Relaxed structures from a DFT study of the reaction N-AlMe2* + NH2 → N-AlMe(CH2)* + NH3 (hydrogen abstraction by a radical; following N-H* + AlMe3 → N-AlMe2* + CH4; the grafted Al is bonded to one N and one NH2 of the surface) on AlN(10-10), with one NH2 on each top Al and one H on each top N

They can include metastable forms, forms that only their symmetry keeps from distorting, and reference structures, such as a clean host or a free molecule. Many lattices were held, and may come from another functional. Learned potentials proposed many of the starting structures, and made any amorphous part.

A slab (49 Al, 2 C, 43 H and 61 N atoms, net moment 1 μB), relaxed in r2SCAN+rVV10 with the first 72 atoms held:
155
Lattice="10.556 0 0 -4.6852 8.7729 0 0 0 30" pbc="T T F"
H 1.182 0.505 6
H 3.92 1.971 6
H 6.657 3.428 6
H -1.161 4.895 6
H 1.577 6.352 6
H 4.315 7.818 6
H 2.739 0.37 6.476
H 5.476 1.83 6.475
H 8.215 3.294 6.476
H 0.396 4.754 6.476
H 3.135 6.218 6.476
H 5.872 7.679 6.476
N 1.778 0.233 6.77
N 4.515 1.695 6.77
N 7.253 3.156 6.77
N -0.566 4.62 6.77
N 2.173 6.081 6.771
N 4.91 7.544 6.77
H 8.093 1.277 7.665
H 0.274 2.738 7.665
H 3.012 4.201 7.665
H 5.75 5.662 7.665
H -2.068 7.125 7.665
H 0.67 8.586 7.665
Al 1.391 0.721 8.49
Al 4.128 2.183 8.49
Al 6.866 3.645 8.49
Al -0.952 5.107 8.49
Al 1.786 6.569 8.49
Al 4.524 8.031 8.49
N 8.298 0.921 8.608
N 0.48 2.384 8.607
N 3.218 3.846 8.607
N 5.956 5.308 8.607
N -1.863 6.77 8.607
N 0.875 8.232 8.607
N 3.023 0.95 9.423
N 5.761 2.412 9.423
N -2.057 3.875 9.423
N 0.681 5.337 9.423
N 3.418 6.799 9.423
N -4.4 8.261 9.423
Al 6.633 0.752 9.457
Al 9.371 2.214 9.457
Al 1.553 3.676 9.457
Al 4.29 5.138 9.457
Al 7.028 6.6 9.457
Al -0.79 8.062 9.457
Al 0.003 0.001 11.213
N 6.924 0.212 11.232
Al 2.741 1.463 11.213
N -0.894 1.674 11.232
Al 5.479 2.925 11.213
N 1.844 3.136 11.232
Al -2.339 4.387 11.213
N 4.581 4.598 11.232
Al 0.398 5.849 11.213
N -3.237 6.06 11.232
Al 3.136 7.311 11.213
N -0.499 7.522 11.232
Al 5.278 0.001 12.131
N 1.648 0.214 12.116
Al 8.016 1.463 12.131
N 4.386 1.676 12.116
Al 0.198 2.925 12.131
N 7.124 3.138 12.116
Al 2.936 4.387 12.131
N -0.694 4.6 12.116
Al 5.673 5.849 12.131
N 2.043 6.062 12.116
Al -2.145 7.311 12.131
N 4.781 7.524 12.116
Al 1.368 0.732 13.902
N 8.293 0.943 13.916
Al 4.108 2.194 13.901
N 0.477 2.408 13.92
Al 6.846 3.657 13.903
N 3.213 3.868 13.919
Al -0.965 5.122 13.909
N 5.948 5.33 13.919
Al 1.765 6.579 13.912
N -1.866 6.791 13.915
Al 4.496 8.04 13.907
N 0.874 8.253 13.918
Al 6.653 0.727 14.819
N 3.018 0.941 14.793
Al -1.173 2.195 14.812
N 5.755 2.401 14.795
Al 1.567 3.661 14.82
N -2.06 3.87 14.794
Al 4.3 5.122 14.82
N 0.676 5.334 14.824
Al -3.513 6.583 14.812
N 3.404 6.794 14.822
Al -0.772 8.036 14.813
N 6.143 8.252 14.792
Al 10.537 0.024 16.563
N 6.932 0.209 16.616
Al 2.722 1.491 16.562
N 9.648 1.674 16.599
Al 5.455 2.951 16.563
N 1.842 3.151 16.608
Al -2.351 4.418 16.563
N 4.576 4.608 16.606
Al 0.43 5.864 16.625
N -3.223 6.072 16.596
Al 3.098 7.298 16.618
N -0.485 7.511 16.599
N 1.652 0.195 17.383
N 4.394 1.646 17.407
N 7.12 3.139 17.391
N -0.688 4.567 17.433
N 4.791 7.503 17.422
Al 8.01 1.48 17.525
Al 0.213 2.882 17.531
Al 2.941 4.39 17.542
Al 5.702 5.823 17.526
Al -2.131 7.32 17.518
Al 0.592 8.761 17.489
N 2.043 6.064 17.575
H 1.424 0.602 18.309
H 4.157 2.021 18.34
H 6.895 3.526 18.324
H -0.856 4.844 18.403
H 4.654 7.77 18.399
N 0.563 2.246 19.201
N 3.36 3.772 19.218
N 6.103 5.283 19.228
N 8.068 1.245 19.337
N -1.926 7.014 19.297
N 0.97 8.286 19.265
Al 1.843 6.55 19.439
H 4.314 3.932 19.528
H 6.988 5.697 19.532
H 6.356 0.208 19.578
H 1.393 2.526 19.706
H -1.16 6.544 19.756
H 8.579 0.555 19.869
H -0.19 2.071 19.852
H 7.958 2.067 19.919
H -2.288 7.7 19.949
H 0.17 8.351 19.896
H 2.761 3.908 20.022
H 5.44 5.45 19.975
H 4.363 7.341 20.249
H -0.118 4.782 20.26
C 0.677 5.438 20.625
C 3.417 6.924 20.61
H 3.688 6.008 21.151
H 1.304 4.797 21.261
H 0.206 6.15 21.324
H 3.052 7.625 21.377
N -0.685 8.228 22.075
H -1.437 7.66 22.485
H 0.057 8.183 22.785

A slab (49 Al, 2 C, 43 H and 61 N atoms, net moment 1 μB), relaxed in r2SCAN+rVV10 with the first 72 atoms held:
155
Lattice="10.556 0 0 -4.6852 8.7729 0 0 0 30" pbc="T T F"
H 1.182 0.505 6
H 3.92 1.971 6
H 6.657 3.428 6
H -1.161 4.895 6
H 1.577 6.352 6
H 4.315 7.818 6
H 2.739 0.37 6.476
H 5.476 1.83 6.475
H 8.215 3.294 6.476
H 0.396 4.754 6.476
H 3.135 6.218 6.476
H 5.872 7.679 6.476
N 1.778 0.233 6.77
N 4.515 1.695 6.77
N 7.253 3.156 6.77
N -0.566 4.62 6.77
N 2.173 6.081 6.771
N 4.91 7.544 6.77
H 8.093 1.277 7.665
H 0.274 2.738 7.665
H 3.012 4.201 7.665
H 5.75 5.662 7.665
H -2.068 7.125 7.665
H 0.67 8.586 7.665
Al 1.391 0.721 8.49
Al 4.128 2.183 8.49
Al 6.866 3.645 8.49
Al -0.952 5.107 8.49
Al 1.786 6.569 8.49
Al 4.524 8.031 8.49
N 8.298 0.921 8.608
N 0.48 2.384 8.607
N 3.218 3.846 8.607
N 5.956 5.308 8.607
N -1.863 6.77 8.607
N 0.875 8.232 8.607
N 3.023 0.95 9.423
N 5.761 2.412 9.423
N -2.057 3.875 9.423
N 0.681 5.337 9.423
N 3.418 6.799 9.423
N -4.4 8.261 9.423
Al 6.633 0.752 9.457
Al 9.371 2.214 9.457
Al 1.553 3.676 9.457
Al 4.29 5.138 9.457
Al 7.028 6.6 9.457
Al -0.79 8.062 9.457
Al 0.003 0.001 11.213
N 6.924 0.212 11.232
Al 2.741 1.463 11.213
N -0.894 1.674 11.232
Al 5.479 2.925 11.213
N 1.844 3.136 11.232
Al -2.339 4.387 11.213
N 4.581 4.598 11.232
Al 0.398 5.849 11.213
N -3.237 6.06 11.232
Al 3.136 7.311 11.213
N -0.499 7.522 11.232
Al 5.278 0.001 12.131
N 1.648 0.214 12.116
Al 8.016 1.463 12.131
N 4.386 1.676 12.116
Al 0.198 2.925 12.131
N 7.124 3.138 12.116
Al 2.936 4.387 12.131
N -0.694 4.6 12.116
Al 5.673 5.849 12.131
N 2.043 6.062 12.116
Al -2.145 7.311 12.131
N 4.781 7.524 12.116
Al 1.368 0.732 13.903
N 8.293 0.943 13.916
Al 4.107 2.194 13.901
N 0.477 2.407 13.919
Al 6.845 3.657 13.903
N 3.213 3.868 13.919
Al -0.966 5.122 13.908
N 5.948 5.33 13.919
Al 1.765 6.579 13.911
N -1.866 6.792 13.915
Al 4.496 8.04 13.907
N 0.873 8.253 13.918
Al 6.653 0.728 14.819
N 3.018 0.941 14.794
Al -1.173 2.195 14.812
N 5.754 2.402 14.796
Al 1.567 3.661 14.82
N -2.061 3.87 14.794
Al 4.301 5.122 14.82
N 0.676 5.333 14.822
Al -3.513 6.583 14.812
N 3.405 6.794 14.82
Al -0.773 8.036 14.813
N 6.143 8.252 14.793
Al 10.538 0.023 16.564
N 6.931 0.21 16.615
Al 2.722 1.491 16.564
N 9.648 1.675 16.6
Al 5.454 2.951 16.564
N 1.842 3.151 16.609
Al -2.352 4.417 16.563
N 4.577 4.608 16.606
Al 0.429 5.864 16.621
N -3.224 6.072 16.597
Al 3.098 7.3 16.614
N -0.486 7.511 16.599
N 1.652 0.194 17.386
N 4.393 1.647 17.409
N 7.12 3.138 17.394
N -0.689 4.568 17.431
N 4.79 7.504 17.423
Al 8.011 1.48 17.525
Al 0.212 2.885 17.531
Al 2.941 4.39 17.542
Al 5.701 5.823 17.527
Al -2.13 7.318 17.521
Al 0.59 8.761 17.49
N 2.044 6.065 17.566
H 1.426 0.599 18.313
H 4.156 2.02 18.343
H 6.895 3.527 18.326
H -0.863 4.849 18.399
H 4.653 7.77 18.401
N 0.558 2.244 19.203
N 3.354 3.772 19.22
N 6.105 5.287 19.23
N 8.076 1.234 19.336
N -1.915 6.988 19.297
N 0.979 8.286 19.263
Al 1.838 6.548 19.423
H 4.302 3.94 19.542
H 6.997 5.689 19.532
H 6.393 0.192 19.552
H 1.379 2.543 19.712
H -1.091 6.59 19.729
H -0.202 2.081 19.849
H 8.605 0.554 19.864
H 7.941 2.048 19.925
H 0.21 8.377 19.932
H 2.738 3.923 20.011
H 5.446 5.452 19.981
H -2.278 7.673 19.951
H -0.234 4.795 20.322
H 4.338 7.309 20.273
C 0.695 5.341 20.497
C 3.388 6.898 20.631
H 3.65 5.981 21.173
H 3.021 7.603 21.392
H 1.061 5.076 21.498
H -0.178 7.213 21.964
N -0.486 8.18 22.051
H -1.381 8.159 22.53
H 0.168 8.64 22.677

A slab (49 Al, 2 C, 40 H and 60 N atoms, net moment 1 μB), relaxed in r2SCAN+rVV10 with the first 72 atoms held:
151
Lattice="10.556 0 0 -4.6852 8.7729 0 0 0 30" pbc="T T F"
H 1.182 0.505 6
H 3.92 1.971 6
H 6.657 3.428 6
H -1.161 4.895 6
H 1.577 6.352 6
H 4.315 7.818 6
H 2.739 0.37 6.476
H 5.476 1.83 6.475
H 8.215 3.294 6.476
H 0.396 4.754 6.476
H 3.135 6.218 6.476
H 5.872 7.679 6.476
N 1.778 0.233 6.77
N 4.515 1.695 6.77
N 7.253 3.156 6.77
N -0.566 4.62 6.77
N 2.173 6.081 6.771
N 4.91 7.544 6.77
H 8.093 1.277 7.665
H 0.274 2.738 7.665
H 3.012 4.201 7.665
H 5.75 5.662 7.665
H -2.068 7.125 7.665
H 0.67 8.586 7.665
Al 1.391 0.721 8.49
Al 4.128 2.183 8.49
Al 6.866 3.645 8.49
Al -0.952 5.107 8.49
Al 1.786 6.569 8.49
Al 4.524 8.031 8.49
N 8.298 0.921 8.608
N 0.48 2.384 8.607
N 3.218 3.846 8.607
N 5.956 5.308 8.607
N -1.863 6.77 8.607
N 0.875 8.232 8.607
N 3.023 0.95 9.423
N 5.761 2.412 9.423
N -2.057 3.875 9.423
N 0.681 5.337 9.423
N 3.418 6.799 9.423
N -4.4 8.261 9.423
Al 6.633 0.752 9.457
Al 9.371 2.214 9.457
Al 1.553 3.676 9.457
Al 4.29 5.138 9.457
Al 7.028 6.6 9.457
Al -0.79 8.062 9.457
Al 0.003 0.001 11.213
N 6.924 0.212 11.232
Al 2.741 1.463 11.213
N -0.894 1.674 11.232
Al 5.479 2.925 11.213
N 1.844 3.136 11.232
Al -2.339 4.387 11.213
N 4.581 4.598 11.232
Al 0.398 5.849 11.213
N -3.237 6.06 11.232
Al 3.136 7.311 11.213
N -0.499 7.522 11.232
Al 5.278 0.001 12.131
N 1.648 0.214 12.116
Al 8.016 1.463 12.131
N 4.386 1.676 12.116
Al 0.198 2.925 12.131
N 7.124 3.138 12.116
Al 2.936 4.387 12.131
N -0.694 4.6 12.116
Al 5.673 5.849 12.131
N 2.043 6.062 12.116
Al -2.145 7.311 12.131
N 4.781 7.524 12.116
Al 1.369 0.732 13.902
N 8.294 0.943 13.915
Al 4.108 2.194 13.9
N 0.477 2.408 13.92
Al 6.847 3.658 13.903
N 3.214 3.869 13.919
Al -0.965 5.122 13.909
N 5.95 5.33 13.92
Al 1.765 6.579 13.911
N -1.865 6.792 13.915
Al 4.497 8.04 13.906
N 0.873 8.253 13.919
Al 6.654 0.729 14.815
N 3.02 0.94 14.793
Al -1.173 2.196 14.812
N 5.755 2.403 14.795
Al 1.567 3.662 14.82
N -2.059 3.872 14.796
Al 4.301 5.122 14.819
N 0.676 5.334 14.822
Al -3.511 6.583 14.815
N 3.406 6.794 14.818
Al -0.773 8.035 14.815
N 6.144 8.251 14.791
Al 10.538 0.025 16.561
N 6.934 0.209 16.609
Al 2.723 1.492 16.562
N 9.645 1.673 16.598
Al 5.456 2.955 16.562
N 1.843 3.151 16.607
Al -2.346 4.419 16.568
N 4.577 4.611 16.608
Al 0.43 5.862 16.623
N -3.22 6.073 16.603
Al 3.1 7.298 16.613
N -0.487 7.51 16.605
N 1.651 0.196 17.378
N 4.396 1.651 17.405
N 7.122 3.14 17.391
N -0.682 4.564 17.436
N 4.792 7.504 17.421
Al 8.006 1.477 17.527
Al 0.213 2.876 17.529
Al 2.939 4.392 17.543
Al 5.703 5.825 17.526
Al -2.13 7.326 17.53
Al 0.598 8.766 17.477
N 2.045 6.067 17.565
H 1.424 0.608 18.303
H 4.157 2.018 18.34
H 6.893 3.514 18.326
H -0.832 4.85 18.408
H 4.657 7.781 18.396
N 0.548 2.213 19.191
N 3.327 3.779 19.229
N 6.098 5.283 19.23
N 8.047 1.235 19.336
N -1.869 7.097 19.314
N 0.93 8.282 19.26
Al 1.825 6.559 19.42
H 7.004 5.631 19.542
H 4.274 3.939 19.558
H 6.234 0.231 19.653
H 1.354 2.495 19.731
H -0.215 1.969 19.808
H -1.211 6.485 19.79
H 0.042 8.255 19.765
H 8.48 0.497 19.874
H 7.992 2.057 19.926
H 2.708 3.941 20.015
H 5.448 5.453 19.987
H -2.501 7.491 19.999
H 4.335 7.312 20.234
H 0.146 4.463 20.288
C 0.594 5.44 20.475
C 3.384 6.919 20.61
H 3.642 6.005 21.16
H 3.033 7.632 21.37
H 0.388 5.751 21.506
